Relaxed structures: F-43m CuCl(110) on F-43m GaP(110)

1 cell of CuCl(110) on 1 of GaP(110), with [1-10] along [1-10]; the film is strained by +2.0% and +2.0% in the plane and −2.5% along its normal. The learned potential PET-MAD placed the film on the substrate, for up to three pairs of terminations. DFT then relaxed up to 6 Å on each side of the interface, with the rest of the substrate held and the rest of the film rigid, and the same atoms of each slab alone.

The interface (12 Cl, 12 Cu, 10 Ga and 10 P atoms), relaxed in r2SCAN+rVV10:
44
Lattice="3.8427 0 0 0 5.4344 0 0 0 53.76" pbc="T T F"
P 3.837 1.202 6.954
Ga 1.916 2.338 7.554
Ga 3.842 0.001 9.004
P 1.919 4.078 9.09
P 3.842 1.336 10.981
Ga 1.922 2.704 11.018
Ga 0 0 12.917
P 1.921 4.076 12.917
P 0 1.359 14.838
Ga 1.921 2.717 14.838
Ga 0 0 16.76
P 1.921 4.076 16.76
P 0 1.359 18.681
Ga 1.921 2.717 18.681
P 1.919 4.073 20.603
Ga 3.84 5.433 20.6
P 3.835 1.373 22.526
Ga 1.914 2.732 22.543
Ga 3.838 5.261 24.273
P 1.915 3.987 24.522
Cu 1.8 2.658 26.23
Cl 3.829 1.104 26.413
Cu 0.044 4.947 28.091
Cl 1.957 3.684 28.329
Cl 0.032 0.932 30.032
Cu 1.955 2.17 30.15
Cl 1.942 3.69 31.9
Cu 0.024 4.978 31.898
Cl 0.021 0.973 33.736
Cu 1.946 2.261 33.735
Cl 1.942 3.69 35.573
Cu 0.024 4.978 35.571
Cl 0.021 0.973 37.41
Cu 1.946 2.261 37.408
Cl 1.942 3.69 39.246
Cu 0.024 4.978 39.244
Cl 0.021 0.973 41.082
Cu 1.946 2.261 41.081
Cl 1.944 3.885 42.739
Cu 0.003 5.114 43.263
Cl 0.105 1.394 44.741
Cu 2.097 3.091 44.833
Cu 0.118 4.76 45.78
Cl 2.031 4.051 46.819

The strained slab of F-43m CuCl(110) alone (12 Cl and 12 Cu atoms), relaxed in r2SCAN+rVV10:
24
Lattice="3.8427 0 0 0 5.4344 0 0 0 33.6" pbc="T T F"
Cl 0.096 1.313 6.551
Cu 2.004 2.116 7.436
Cu 0.653 0.207 8.438
Cl 2.308 4.072 8.548
Cu 1.893 2.369 10.005
Cl 0.025 1.151 10.442
Cl 1.931 3.705 12.13
Cu 0.013 4.992 12.129
Cl 0.01 0.988 13.967
Cu 1.935 2.275 13.965
Cl 1.931 3.705 15.803
Cu 0.013 4.992 15.801
Cl 0.01 0.988 17.64
Cu 1.935 2.275 17.638
Cl 1.931 3.705 19.476
Cu 0.013 4.992 19.474
Cl 0.01 0.988 21.313
Cu 1.935 2.275 21.311
Cl 1.934 3.899 22.969
Cu 3.835 5.128 23.493
Cl 0.095 1.408 24.971
Cu 2.086 3.106 25.063
Cu 0.107 4.774 26.01
Cl 2.021 4.065 27.049
